Relaxed point defects in Ba2Sc2O5 (Ima2)

Each is one defect in a periodic cell, named by the atoms that it adds and removes. Nearby atoms may have rearranged, and its site needn't be the most stable one. Unless it was free, the lattice is the bulk crystal's, which may come from another functional.

One O vacancy (Ba20O49Sc20, charge +1, atomic moments summing to 0.4 μB), relaxed in r2SCAN:
89
Lattice="-8.1557 3.0321 8.9024 8.1557 3.0321 8.9024 -8.1557 9.0964 -2.9675" pbc="T T T"
Sc -4.083 6.463 -0.194
Ba -1.811 3.134 -0.069
O -5.935 5.771 0.039
Ba -6.344 9.149 -0.026
O -4.077 8.123 0.89
O -8.038 7.604 1.438
Sc -4.063 2.642 2.77
Sc -4.077 8.7 2.777
Ba -6.372 5.996 2.92
Ba -1.802 6.008 2.91
Sc -8.161 9.093 2.933
Sc 0.023 3.138 3.035
O -2.191 3.313 2.978
O -10.39 8.808 2.998
O -5.926 9.398 2.999
O -2.225 9.397 3.013
O -4.08 7.04 3.855
O -12.257 11.166 3.872
O -0.124 1.491 4.348
O 0.14 4.578 4.418
O -8.04 7.562 4.405
O -0.126 7.558 4.405
O -8.281 10.639 4.393
Sc -4.08 6.461 5.742
Ba -6.357 3.116 5.837
Sc -12.263 11.746 5.759
Ba 1.801 2.951 5.924
Ba -1.803 3.097 5.911
Sc -8.165 6.069 5.905
Sc -0.007 6.079 5.925
Ba -9.953 9.032 5.882
Ba -6.37 9.167 5.879
Ba -1.801 9.155 5.889
O -5.928 5.762 5.975
O -2.229 5.762 5.968
O 2.234 6.358 5.991
O -5.912 11.831 5.967
O -2.185 11.86 6
O 4.089 3.993 6.831
O -4.082 8.121 6.823
O -12.244 10.082 6.826
O -8.28 4.536 7.432
O 0.119 4.528 7.373
O -8.034 7.599 7.373
O -0.13 7.611 7.37
O -8.28 10.591 7.372
O 0.129 10.623 7.378
Sc 4.098 3.429 8.719
Sc -4.08 8.7 8.71
Ba -6.334 6.02 8.821
Ba -6.363 12.059 8.845
Ba -9.948 12.198 8.842
Sc -0.002 3.034 8.873
O -2.249 3.328 8.936
Ba -1.794 5.991 8.858
Ba 1.789 6.135 8.86
O -10.391 8.796 8.944
Sc -8.153 9.095 8.861
Sc 0.005 9.097 8.88
O -5.932 9.391 8.948
O -2.235 9.402 8.938
Ba -1.81 12.024 8.875
O -5.967 3.358 8.999
O 4.083 5.094 9.788
O -4.072 7.045 9.796
O -4.078 13.118 9.794
O 0.121 4.567 10.34
O -8.032 7.515 10.334
O -0.131 7.563 10.344
O -8.285 10.619 10.343
O -8.031 13.623 10.338
Sc -4.095 6.452 11.673
Sc -4.083 12.541 11.682
Sc -0.008 6.063 11.831
Ba -6.351 9.189 11.811
Ba -1.8 9.166 11.823
Sc -8.16 12.11 11.816
O -5.966 5.755 11.856
O -2.244 5.759 11.908
O 2.244 6.371 11.912
O -5.923 11.824 11.905
O -4.09 8.099 12.77
O -0.131 7.595 13.32
O -8.011 13.652 13.297
Sc -4.078 8.688 14.654
Sc -8.13 15.055 14.712
Ba -1.797 5.995 14.761
Ba -6.352 12.026 14.792
O -2.231 9.393 14.883

One Ba vacancy (Ba19O50Sc20, charge -2), loosely relaxed in r2SCAN:
89
Lattice="-8.1557 3.0321 8.9024 8.1557 3.0321 8.9024 -8.1557 9.0964 -2.9675" pbc="T T T"
Sc -4.139 6.529 -0.234
Ba -1.786 3.104 -0.043
O -5.907 5.672 0.038
O -4.057 8.091 0.921
O -0.134 1.579 1.4
O -8.018 7.541 1.499
Sc -4.08 2.565 2.762
Sc -4.112 8.713 2.754
Sc 0.102 2.961 2.943
Ba -6.332 5.957 2.916
Ba -1.822 5.958 2.906
Sc -8 9.095 2.886
O -2.304 3.342 3.039
O -10.419 8.763 3.033
O -2.259 9.413 3.016
O -5.911 9.44 3.19
O -12.218 11.139 3.823
O -4.079 7.054 3.865
O 0.081 4.582 4.415
O -7.991 7.557 4.417
O -0.151 7.557 4.406
O -8.29 10.637 4.422
O -0.145 1.551 4.471
Sc -4.079 6.489 5.748
Sc -12.252 11.723 5.723
Ba -9.94 9.01 5.833
Ba 1.776 2.965 5.877
Ba -6.366 3.099 5.899
Ba -1.788 3.101 5.871
Sc -8.14 6.062 5.913
Sc -0.025 6.061 5.9
Ba -6.38 9.19 5.919
Ba -1.777 9.201 5.921
O -5.914 5.769 5.987
O -2.245 5.776 6.003
O 2.239 6.341 5.955
O -2.272 11.817 5.975
O -5.94 11.853 6.001
Sc -16.169 12.135 5.978
O -12.241 10.033 6.741
O 4.074 3.986 6.792
O -4.081 8.145 6.834
O 0.116 10.534 7.326
O -8.28 4.537 7.378
O 0.117 4.525 7.374
O -8.034 7.599 7.381
O -0.104 7.588 7.377
O -8.317 10.602 7.38
O -5.93 3.359 8.729
Sc 4.072 3.437 8.704
Sc -4.07 8.712 8.726
Sc -0.028 3.025 8.868
O -2.258 3.351 8.934
Ba -6.373 5.998 8.878
Ba -1.77 6.023 8.859
Ba 1.77 6.105 8.851
O -10.439 8.815 8.898
Sc -8.223 9.093 8.873
Sc 0.124 9.145 8.872
Ba -6.402 12.032 8.862
Ba -1.588 12.039 8.871
Ba -10.006 12.218 8.857
O -5.933 9.387 8.965
O -2.232 9.394 8.957
O 4.073 5.122 9.742
O -4.041 12.991 9.718
O -4.067 7.023 9.778
O -0.094 7.544 10.347
O -8.082 7.576 10.333
O -8.326 10.632 10.338
O -8.051 13.612 10.347
O 0.099 4.562 10.352
Sc -4.073 12.502 11.637
Sc -4.082 6.48 11.677
Sc -0.01 6.061 11.847
Ba -6.402 9.138 11.82
Ba -1.743 9.19 11.803
Sc -8.19 12.123 11.847
O -2.232 5.777 11.932
O -5.973 5.99 11.925
O 2.237 6.314 11.932
O -5.934 11.818 11.893
O -4.051 8.173 12.71
O -0.105 7.596 13.318
O -8.025 13.656 13.307
Sc -4.068 8.685 14.615
Ba -1.76 5.993 14.847
Ba -6.369 12.028 14.759
O -2.232 9.388 14.876

One Ba vacancy (Ba19O50Sc20, charge -1, atomic moments summing to 0.8 μB), loosely relaxed in r2SCAN:
89
Lattice="-8.1557 3.0321 8.9024 8.1557 3.0321 8.9024 -8.1557 9.0964 -2.9675" pbc="T T T"
Sc -4.139 6.523 -0.233
Ba -1.804 3.117 -0.052
O -5.913 5.669 0.032
O -4.046 8.07 0.94
O -0.133 1.571 1.412
O -8.01 7.554 1.48
Sc -4.08 2.571 2.765
Sc -4.11 8.716 2.762
Sc 0.103 2.99 2.939
Ba -6.306 5.943 2.926
Ba -1.835 5.964 2.894
Sc -7.995 9.1 2.911
O -2.295 3.335 3.04
O -10.413 8.759 3.018
O -2.255 9.415 3.026
O -5.918 9.438 3.195
O -12.222 11.131 3.829
O -4.078 7.064 3.881
O 0.079 4.574 4.414
O -7.994 7.55 4.395
O -0.149 7.552 4.408
O -8.29 10.644 4.404
O -0.136 1.539 4.466
Sc -12.252 11.729 5.724
Sc -4.081 6.481 5.758
Ba -9.951 9.016 5.833
Ba 1.808 2.971 5.878
Ba -6.361 3.1 5.895
Ba -1.817 3.115 5.874
Sc -8.143 6.06 5.909
Sc -0.024 6.059 5.899
Ba -6.37 9.188 5.925
Ba -1.808 9.194 5.9
O -5.92 5.766 5.983
O -2.24 5.777 6.004
O 2.236 6.337 5.955
O -2.262 11.811 5.99
O -5.943 11.856 5.994
O -12.24 10.042 6.747
O 4.086 3.996 6.806
O -4.083 8.136 6.844
O 0.128 10.543 7.335
O -8.287 4.542 7.39
O 0.118 4.525 7.366
O -8.031 7.602 7.372
O -0.105 7.599 7.371
O -8.314 10.602 7.369
O -5.936 3.366 8.721
Sc 4.077 3.431 8.711
Sc -4.069 8.719 8.729
Ba 1.787 6.095 8.848
Sc -8.009 3.046 8.925
Sc -0.026 3.033 8.868
O -2.253 3.352 8.926
Ba -6.354 6.009 8.867
Ba -1.783 6.015 8.86
O -10.433 8.808 8.888
Sc -8.221 9.094 8.862
Sc 0.122 9.108 8.867
Ba -6.408 12.037 8.863
Ba -1.66 12.039 8.863
Ba -9.999 12.212 8.858
O -5.935 9.392 8.96
O -2.223 9.397 8.951
O -4.052 13.001 9.726
O 4.079 5.113 9.752
O -4.062 7.037 9.788
O 0.099 4.57 10.344
O -8.085 7.565 10.327
O -0.094 7.555 10.346
O -8.323 10.626 10.341
O -8.05 13.614 10.355
Sc -4.076 12.498 11.641
Sc -4.084 6.478 11.681
Ba -6.392 9.137 11.809
Ba -1.77 9.181 11.812
Sc -8.188 12.118 11.841
O -2.229 5.777 11.928
O -5.982 6 11.926
Sc -0.012 6.058 11.856
O 2.233 6.316 11.932
O -5.938 11.816 11.9
O -4.051 8.164 12.724
O -0.11 7.596 13.315
O -8.026 13.646 13.326
Sc -4.065 8.691 14.625
Ba -6.338 12.016 14.747
Ba -1.764 5.993 14.84
O -2.225 9.394 14.876

One Sc vacancy (Ba20O50Sc19, charge -3), loosely relaxed in r2SCAN:
89
Lattice="-8.1557 3.0321 8.9024 8.1557 3.0321 8.9024 -8.1557 9.0964 -2.9675" pbc="T T T"
Sc -4.078 6.482 -0.221
O -5.862 5.694 0.036
Ba -6.355 9.258 -0.036
O -4.077 8.12 0.915
O -0.151 1.526 1.47
O -7.953 7.608 1.479
Sc -4.077 2.552 2.775
Sc -4.076 8.775 2.795
Sc -0.085 3.059 2.93
Ba -6.275 5.973 2.921
Ba -1.879 5.973 2.922
Sc -8.016 9.151 2.98
O -5.89 9.533 2.957
O -2.261 9.533 2.953
O -2.278 3.304 3.059
O -10.368 8.823 3.057
O -12.233 11.157 3.839
O -4.078 7.188 3.979
O -0.102 1.511 4.414
O -0.034 4.572 4.383
O -7.832 7.616 4.412
O -0.322 7.616 4.413
O -8.252 10.617 4.452
Sc -12.232 11.72 5.739
Ba 1.883 3.182 5.846
Ba -6.388 3.081 5.927
Ba -1.768 3.08 5.928
Sc -8.098 6.077 5.88
Sc -0.058 6.077 5.88
O 1.909 6.272 5.853
Sc -4.078 6.544 5.889
Ba -9.935 8.923 5.88
Sc -8.128 12.088 5.943
Sc -0.026 12.088 5.942
Ba -6.321 9.184 6.006
Ba -1.834 9.182 6.005
O -5.848 5.713 6.055
O -2.309 5.71 6.052
O -5.967 11.82 6.117
O -2.188 11.818 6.115
O -12.233 10.026 6.773
O 4.078 3.79 6.947
O -4.077 8.207 6.963
O -8.242 4.476 7.399
O 0.087 4.476 7.399
O -8.017 7.626 7.396
O -0.14 7.625 7.396
O -8.333 10.587 7.433
O 0.178 10.588 7.433
Ba -10.042 6.08 8.659
Ba 1.888 6.082 8.659
Sc 4.079 3.352 8.779
Ba -6.486 5.955 8.842
Ba -1.671 5.956 8.843
O -10.45 8.724 8.936
Sc -8.164 9.074 8.913
Sc 0.009 9.074 8.913
Ba -6.398 11.997 8.929
Ba -1.757 11.999 8.93
Ba -9.954 12.288 8.867
O -5.914 3.302 9.01
O -2.237 3.301 9.008
Sc -4.077 8.577 9.025
O -5.981 9.316 8.966
O -2.172 9.316 8.965
O -4.079 6.539 9.386
O 4.078 5.09 9.781
O -4.078 12.999 9.782
O 0.153 4.56 10.372
O -8.133 7.562 10.361
O -0.021 7.561 10.36
O -8.357 10.639 10.381
O -4.077 8.515 11.19
Sc -4.077 6.561 11.363
Sc -4.078 12.494 11.701
Sc 0.087 6.092 11.833
O -5.908 5.953 11.919
O -2.246 5.951 11.916
Ba -6.414 9.202 11.947
Ba -1.739 9.201 11.946
Sc -8.292 12.183 11.882
O 2.282 6.338 11.965
O -5.944 11.857 11.962
O 0.104 4.543 13.315
O 0.036 7.604 13.285
O -8.057 13.649 13.356
Ba -1.88 6.215 14.748
O -1.909 9.304 14.75
Ba -6.375 11.954 14.782

One Sc vacancy (Ba20O50Sc19, charge -2, atomic moments summing to 0.8 μB), loosely relaxed in r2SCAN:
89
Lattice="-8.1557 3.0321 8.9024 8.1557 3.0321 8.9024 -8.1557 9.0964 -2.9675" pbc="T T T"
Sc -4.076 6.478 -0.215
O -5.867 5.698 0.033
Ba -6.352 9.256 -0.037
O -4.077 8.104 0.939
O -0.151 1.531 1.469
O -7.959 7.603 1.468
Sc -4.076 2.557 2.803
Sc -4.077 8.769 2.814
Sc -0.078 3.054 2.932
Ba -6.287 5.979 2.917
Ba -1.869 5.977 2.914
Sc -8.031 9.143 2.973
O -5.894 9.524 2.974
O -2.259 9.528 2.966
O -2.272 3.31 3.072
O -10.358 8.82 3.053
O -12.234 11.139 3.856
O -4.078 7.176 3.993
O -0.099 1.506 4.41
O -0.003 4.574 4.398
O -7.841 7.608 4.416
O -0.312 7.608 4.415
O -8.258 10.613 4.451
Sc -12.231 11.742 5.745
Ba -6.382 3.066 5.92
Ba -1.773 3.061 5.925
Ba 1.881 3.146 5.868
Sc -8.041 6.063 5.877
Sc -0.122 6.06 5.876
O 1.911 6.31 5.884
Sc -4.08 6.539 5.9
Ba -9.932 8.951 5.872
Sc -8.132 12.095 5.936
Sc -0.023 12.097 5.935
O -2.298 5.718 6.049
Ba -6.32 9.189 6.003
Ba -1.838 9.191 5.998
O -5.865 5.722 6.052
O -5.969 11.818 6.094
O -2.186 11.819 6.089
O -12.23 10.055 6.791
O 4.077 3.845 6.958
O -4.078 8.207 6.959
O -8.237 4.485 7.388
O 0.082 4.484 7.391
O -8.048 7.609 7.373
O -0.099 7.609 7.371
O -8.335 10.584 7.422
O 0.179 10.588 7.423
Ba -10.031 6.075 8.678
Ba 1.879 6.072 8.7
Sc 4.078 3.353 8.782
Ba -6.478 5.963 8.849
Ba -1.677 5.961 8.854
O -10.443 8.726 8.932
Sc -8.189 9.078 8.911
Sc 0.036 9.079 8.912
O -6.001 9.293 8.947
O -2.151 9.291 8.948
Ba -6.398 11.995 8.914
Ba -1.756 11.998 8.913
Ba -9.958 12.287 8.865
O -5.925 3.305 8.998
O -2.225 3.3 8.998
Sc -4.077 8.588 9.015
O -4.078 6.554 9.387
O 4.081 5.074 9.817
O -4.078 12.996 9.796
O 0.153 4.561 10.375
O -8.14 7.556 10.355
O -0.015 7.558 10.36
O -8.353 10.635 10.368
O -4.076 8.506 11.18
Sc -4.077 6.553 11.364
Sc -4.078 12.484 11.707
Sc 0.081 6.087 11.837
O -5.91 5.954 11.914
O -2.244 5.953 11.913
Ba -6.424 9.198 11.901
Ba -1.732 9.197 11.92
Sc -8.279 12.177 11.874
O 2.277 6.345 11.981
O -5.955 11.857 11.954
O 0.101 4.539 13.313
O 0.006 7.608 13.302
O -8.054 13.652 13.349
Ba -1.881 6.194 14.767
O -1.91 9.342 14.777
Ba -6.374 12.01 14.767

One interstitial O atom (Ba20O51Sc20, charge -2), loosely relaxed in r2SCAN:
91
Lattice="-8.1557 3.0321 8.9024 8.1557 3.0321 8.9024 -8.1557 9.0964 -2.9675" pbc="T T T"
O -6.13 5.926 -0.14
Ba -6.351 9.07 -0.059
Ba -1.815 3.206 -0.021
Sc -4.079 6.209 0.019
O -4.08 7.963 0.979
O -0.124 1.544 1.421
O -8.047 7.609 1.449
O -8.242 10.574 1.438
O -4.079 4.766 1.525
Sc -4.079 2.977 2.606
Ba -6.296 5.928 2.823
Ba -1.864 5.93 2.825
Sc -4.078 8.701 2.795
Sc 0.016 3.024 2.942
Sc -8.149 9.089 2.933
O -2.087 3.228 3.035
O -10.38 8.827 2.962
O -5.916 9.419 3.014
O -2.24 9.418 3.011
O -4.08 7.119 3.958
O -12.235 11.111 3.958
O 0.151 4.568 4.417
O -8.015 7.564 4.414
O -0.143 7.563 4.414
O -8.291 10.639 4.398
Sc -4.08 6.452 5.788
Sc -12.234 11.644 5.847
Ba 1.775 2.959 5.879
Ba -6.336 3.054 5.858
Ba -1.822 3.052 5.858
Sc -8.12 6.06 5.901
Sc -0.038 6.061 5.901
Ba -9.935 9.063 5.949
Ba -6.34 9.17 5.852
Ba -1.819 9.167 5.852
O -5.92 11.806 5.895
O -2.24 11.804 5.892
O -5.907 5.704 5.988
O -2.254 5.7 5.986
O 2.244 6.403 6.013
O 4.076 4.009 6.765
O -4.08 8.114 6.86
O -12.236 9.992 6.926
O -8.289 4.544 7.378
O 0.129 4.544 7.377
O -7.937 7.594 7.368
O -0.222 7.593 7.368
O -8.165 10.626 7.358
O 0.007 10.625 7.357
Sc 4.076 3.412 8.655
Sc -4.078 8.709 8.741
O -10.184 8.957 8.761
Ba -9.967 12.1 8.843
Ba -6.276 12.196 8.849
Ba -1.881 12.199 8.849
Sc 0.037 3.036 8.866
Ba -6.361 5.941 8.865
Ba -1.798 5.942 8.866
Ba 1.811 6.239 8.88
Sc -8.089 9.139 8.855
Sc -0.069 9.139 8.855
O -5.926 3.283 8.999
O -2.229 3.282 8.997
O -5.86 9.498 8.997
O -2.295 9.498 8.993
O 4.076 4.952 9.835
O -4.08 7.017 9.781
O -4.079 13.406 9.9
O 0.121 4.575 10.324
O -7.98 7.567 10.335
O -0.179 7.566 10.334
O -8.072 13.605 10.34
O -8.267 10.642 10.351
Sc -4.08 6.48 11.68
Sc -4.079 12.573 11.662
Sc -0.019 6.057 11.844
Ba -6.392 9.212 11.83
Ba -1.765 9.207 11.832
Sc -8.165 12.12 11.836
O -5.882 5.711 11.924
O -2.28 5.707 11.921
O 2.084 6.26 11.938
O -5.935 11.863 11.867
O -4.079 8.172 12.733
O -0.153 7.599 13.319
O -8.024 13.673 13.3
Sc -4.078 8.724 14.63
Ba -1.78 5.994 14.78
O -2.246 9.437 14.914
Ba -6.38 12.092 14.851
Sc -0.04 6.069 17.769

One interstitial O atom (Ba20O51Sc20, charge -1, atomic moments summing to 0.9 μB), loosely relaxed in r2SCAN:
91
Lattice="-8.1557 3.0321 8.9024 8.1557 3.0321 8.9024 -8.1557 9.0964 -2.9675" pbc="T T T"
O -6.112 5.904 -0.099
Ba -1.813 3.164 -0.038
Sc -4.08 6.255 -0.014
Ba -6.367 9.089 -0.048
O -4.079 7.984 0.966
O -0.126 1.544 1.42
O -8.054 7.609 1.449
O -8.268 10.592 1.436
O -4.079 4.746 1.454
Sc -4.079 2.931 2.627
Sc -4.079 8.707 2.79
Sc 0.026 3.031 2.933
Ba -6.324 5.977 2.866
Ba -1.836 5.977 2.869
Sc -8.165 9.093 2.929
O -2.106 3.274 3
O -10.385 8.824 2.963
O -5.924 9.415 3.001
O -2.232 9.414 2.998
O -4.08 7.118 3.945
O -12.235 11.106 3.969
O 0.142 4.573 4.41
O -8.027 7.565 4.411
O -0.132 7.565 4.411
O -8.298 10.638 4.398
Sc -4.079 6.454 5.779
Ba -6.345 9.158 5.85
Ba -1.813 9.157 5.849
Sc -12.234 11.653 5.849
Ba 1.778 2.964 5.881
Ba -6.328 3.065 5.866
Ba -1.831 3.064 5.866
Sc -8.126 6.059 5.904
Sc -0.032 6.059 5.903
Ba -9.942 9.047 5.928
O -5.932 11.797 5.913
O -2.229 11.796 5.911
O -5.914 5.718 5.974
O -2.246 5.716 5.973
O 2.242 6.395 6.013
O 4.076 4.004 6.787
O -4.079 8.112 6.855
O -12.235 9.996 6.935
O -8.28 4.535 7.376
O 0.121 4.536 7.375
O -7.956 7.592 7.374
O -0.204 7.591 7.373
O -8.201 10.608 7.363
O 0.042 10.608 7.362
Sc 4.076 3.388 8.664
Sc -4.079 8.709 8.732
O -10.203 8.934 8.803
Ba -6.291 12.188 8.84
Ba -1.866 12.188 8.84
Sc 0.023 3.035 8.866
Ba -6.357 5.942 8.863
Ba -1.801 5.942 8.864
Ba 1.81 6.197 8.864
Sc -8.067 9.13 8.867
Sc -0.09 9.13 8.867
Ba -9.948 12.122 8.854
O -5.925 3.287 9.002
O -2.231 3.285 8.999
O -5.872 9.489 8.983
O -2.284 9.487 8.979
O -4.08 7.029 9.79
O 4.076 4.919 9.859
O -4.079 13.419 9.903
O 0.123 4.576 10.323
O -7.987 7.572 10.335
O -0.173 7.572 10.335
O -8.045 13.624 10.338
O -8.26 10.64 10.351
Sc -4.08 6.474 11.684
Sc -4.079 12.576 11.669
Sc -0.03 6.064 11.835
Ba -6.377 9.208 11.836
Ba -1.781 9.207 11.836
Sc -8.149 12.125 11.832
O -5.895 5.723 11.922
O -2.265 5.722 11.92
O 2.104 6.307 11.903
O -5.93 11.859 11.868
O -4.079 8.154 12.75
O -0.145 7.604 13.313
O -8.016 13.671 13.3
Sc -4.079 8.714 14.645
Ba -1.781 5.996 14.784
Ba -6.373 12.079 14.83
O -2.243 9.426 14.913
Sc -0.027 6.067 17.768

One interstitial Ba atom (Ba21O50Sc20, charge +2), loosely relaxed in r2SCAN:
91
Lattice="-8.1557 3.0321 8.9024 8.1557 3.0321 8.9024 -8.1557 9.0964 -2.9675" pbc="T T T"
Ba -1.754 3.031 -0.062
O -5.77 5.797 -0.05
Ba -6.397 9.233 -0.015
O -4.088 8.229 0.801
O -0.106 1.574 1.451
O -8.058 7.628 1.454
Ba -4.073 4.909 1.782
Sc -4.083 8.639 2.744
Sc 0.059 3.056 2.947
Sc -8.234 9.159 2.957
O -2.385 3.308 3.105
Ba -6.646 6.158 3.113
Ba -1.53 6.157 3.115
O -10.387 8.823 3.071
O -5.918 9.332 3.052
O -2.244 9.326 3.051
O -12.24 11.326 3.607
O -4.085 6.837 3.664
O -0.119 1.531 4.42
O 0.18 4.605 4.421
O -8.277 10.671 4.414
O -8.135 7.616 4.46
O -0.029 7.615 4.461
Sc -12.238 11.843 5.534
Sc -4.083 6.49 5.664
Ba 1.814 2.941 5.932
Ba -6.42 3.204 5.865
Ba -1.746 3.203 5.87
O -5.95 5.863 5.948
O -2.218 5.863 5.948
Ba -9.938 9.025 5.883
Ba -6.404 9.203 5.907
Ba -1.761 9.204 5.907
Sc -8.259 6.092 5.955
Sc 0.098 6.09 5.959
O 2.238 6.363 6.022
O -5.938 11.864 6.022
O -2.227 11.864 6.017
O -12.239 10.126 6.478
O -4.083 8.161 6.746
O 4.074 4.023 6.896
O -8.302 4.554 7.39
O 0.139 4.554 7.391
O -8.082 7.608 7.417
O -0.085 7.608 7.417
O -8.336 10.613 7.392
O 0.17 10.614 7.392
Sc -12.243 9.778 8.383
Sc -4.084 8.734 8.644
Sc 4.073 3.451 8.78
Ba -1.809 6.05 8.836
Ba -6.358 6.052 8.838
Ba 1.741 6.062 8.843
O -10.559 8.829 8.84
Ba -6.443 12.01 8.836
Ba -1.724 12.013 8.836
Sc -8.102 3.051 8.881
Sc -0.062 3.051 8.881
O -5.921 3.397 8.89
O -2.24 3.393 8.886
Sc -8.172 9.105 8.88
Sc 0.001 9.106 8.88
O -5.974 9.348 8.907
O -2.194 9.351 8.904
Ba -9.926 12.257 8.89
O -4.082 7.128 9.809
O -4.084 12.67 9.761
O 4.073 5.135 9.876
O 0.093 4.605 10.355
O -8.123 7.604 10.373
O -0.05 7.602 10.372
O -8.263 10.658 10.359
Sc -4.084 6.476 11.671
Sc -4.083 12.525 11.729
Sc -0.077 6.086 11.85
Ba -6.279 9.188 11.792
Ba -1.885 9.19 11.797
Sc 4.072 5.309 11.869
O -5.953 5.818 11.893
O -2.219 5.808 11.893
Sc -8.083 12.192 11.859
O 2.378 6.347 12.003
O -5.934 11.854 11.979
O -4.083 8.093 12.803
O 0.109 4.562 13.322
O -0.191 7.634 13.322
O -8.041 13.704 13.316
Sc -4.081 8.688 14.688
Ba -1.824 5.972 14.836
Ba -6.386 12.057 14.788
O -2.244 9.394 14.921

One interstitial Sc atom (Ba20O50Sc21, charge +3), loosely relaxed in r2SCAN:
91
Lattice="-8.1557 3.0321 8.9024 8.1557 3.0321 8.9024 -8.1557 9.0964 -2.9675" pbc="T T T"
Sc -4.083 6.674 -0.289
Ba -1.781 3.114 0.01
Ba -6.451 9.181 -0.031
O -5.468 5.627 0.598
O -2.708 5.617 0.599
O -4.079 8.383 0.703
O -8.171 7.627 1.418
O -0.14 1.577 1.452
Sc -4.087 5.031 2.066
Sc -4.077 8.572 2.665
Sc -4.086 2.361 2.811
O -5.508 3.694 2.844
Sc 0.23 3.056 2.929
O -2.673 3.7 2.851
Sc -8.302 9.149 2.931
Ba -1.44 6.145 3.044
Ba -6.722 6.151 3.049
O -5.912 9.232 3.034
O -2.24 9.23 3.031
O -10.405 8.83 3.079
O -4.081 6.629 3.432
O -12.235 11.301 3.773
O -0.194 1.551 4.387
O 0.22 4.567 4.415
O -8.3 10.656 4.39
O -8.209 7.617 4.459
O 0.049 7.614 4.457
Sc -4.078 6.447 5.541
Sc -12.234 11.76 5.696
Ba -6.414 9.152 5.829
Ba -1.743 9.153 5.829
Ba 1.81 2.879 5.937
Ba -6.385 3.212 5.864
Ba -1.775 3.212 5.861
O -5.928 5.852 5.912
O -2.227 5.852 5.91
Ba -9.94 9.045 5.882
Sc -8.306 6.072 5.952
Sc 0.147 6.073 5.951
O 2.262 6.359 6.038
O -5.955 11.798 5.974
O -2.203 11.8 5.973
O -4.078 8.115 6.634
O -12.235 10.026 6.67
O 4.077 3.922 6.832
O -8.289 4.532 7.381
O 0.13 4.531 7.379
O -8.105 7.607 7.43
O -0.054 7.607 7.428
O -8.315 10.566 7.403
O 0.158 10.567 7.403
Sc -4.078 8.632 8.56
Sc 4.076 3.351 8.708
Ba -6.34 5.953 8.773
Ba -1.815 5.953 8.776
O -2.272 9.384 8.848
Ba -6.368 12.038 8.793
Ba -1.791 12.04 8.794
Sc -0.013 3.033 8.868
O -5.938 3.327 8.937
O -2.217 3.325 8.935
Ba 1.775 6.145 8.904
Sc -7.915 9.103 8.88
Sc -0.239 9.103 8.88
O -5.883 9.385 8.851
Ba -9.862 12.217 8.872
O 4.076 4.996 9.797
O -4.079 7.065 9.775
O -4.08 12.884 9.84
O -8.142 10.658 10.32
O 0.14 4.608 10.353
O -7.952 7.598 10.364
O -0.206 7.6 10.364
Sc -4.078 6.438 11.652
Sc -0.225 6.089 11.83
Ba -6.215 9.217 11.846
Ba -1.943 9.215 11.845
Sc -8.014 12.18 11.833
Sc -4.079 12.576 11.766
O -5.914 5.731 11.903
O -2.241 5.734 11.898
O -5.909 11.863 11.984
O -4.079 8.037 12.816
O 0.194 4.583 13.289
O -0.221 7.6 13.318
O -8.015 13.69 13.293
Sc -4.078 8.636 14.708
Ba -1.811 5.911 14.837
Ba -6.375 12.077 14.782
O -2.261 9.389 14.941
Sc 0.01 6.065 17.771

O in place of one Ba atom (Ba19O51Sc20, charge -2), loosely relaxed in r2SCAN:
90
Lattice="-8.1557 3.0321 8.9024 8.1557 3.0321 8.9024 -8.1557 9.0964 -2.9675" pbc="T T T"
Sc -4.124 6.543 -0.228
O -5.867 5.645 0.053
O -4.06 8.113 0.916
O -0.734 1.551 1.426
O -7.966 7.513 1.519
O 0.739 1.365 1.644
Sc -4.085 2.536 2.781
Sc -4.084 8.718 2.755
Ba -6.287 5.917 2.932
Ba -1.808 5.964 2.914
Sc -7.922 9.094 2.888
Sc 0.165 2.963 2.988
O -10.436 8.693 3.031
O -2.22 9.382 3.008
O -2.44 3.462 3.188
O -5.876 9.457 3.207
O -12.171 11.099 3.814
O -4.061 7.071 3.88
O 0.089 4.561 4.418
O -7.94 7.543 4.428
O -0.124 7.536 4.418
O -8.269 10.61 4.431
O -0.156 1.536 4.49
Sc -4.056 6.459 5.747
Sc -12.211 11.686 5.707
Ba -9.913 9.01 5.805
Ba 1.795 2.979 5.922
Ba -6.333 3.068 5.903
Ba -1.786 3.103 5.871
Sc -8.113 6.05 5.911
Sc -0.012 6.049 5.916
O 2.26 6.315 5.946
Ba -1.771 9.142 5.936
Ba -6.337 9.195 5.931
Sc -8.177 12.114 5.909
O -5.891 5.733 5.98
O -2.21 5.79 6.018
O -2.398 11.644 5.956
O -5.961 11.874 6.002
Sc -16.094 12.103 5.993
O -12.221 10.002 6.74
O 4.108 4.006 6.789
O -4.085 8.074 6.886
O 0.115 10.505 7.334
O 0.124 4.52 7.388
O -8.009 7.606 7.376
O -0.059 7.56 7.398
O -8.288 10.583 7.394
O -8.269 4.548 7.452
O -5.873 3.308 8.623
Sc 4.063 3.435 8.708
Ba -10.022 6.252 8.746
Ba -6.308 6.031 8.789
Sc -4.05 8.678 8.761
O -2.228 3.334 8.946
Ba -1.752 6.016 8.878
Ba 1.789 6.075 8.87
O -10.41 8.865 8.916
Sc -8.179 9.094 8.882
Sc 0.17 9.111 8.882
Ba -6.39 12.025 8.868
Ba -9.977 12.204 8.879
O -2.193 9.3 8.984
O -5.917 9.363 8.98
Ba -1.633 11.905 8.982
O -4.036 12.946 9.729
O 4.115 5.124 9.75
O -4.053 6.996 9.812
O -8.07 7.491 10.328
O 0.098 4.546 10.37
O -0.054 7.52 10.365
O -8.281 10.611 10.353
O -8.031 13.59 10.371
Sc -4.07 12.462 11.648
Sc -4.049 6.498 11.726
Ba -6.383 9.113 11.835
Ba -1.686 9.163 11.825
Sc 0.008 6.035 11.871
O 2.22 6.262 11.932
O -5.939 11.806 11.921
Sc -8.155 12.103 11.863
O -2.208 5.772 11.98
O -5.92 6.091 12.11
O -3.996 8.233 12.687
O -7.999 13.653 13.344
O -0.08 7.574 13.356
Sc -4.04 8.69 14.599
Ba -6.348 11.997 14.774
Ba -1.738 5.963 14.903
O -2.197 9.393 14.872
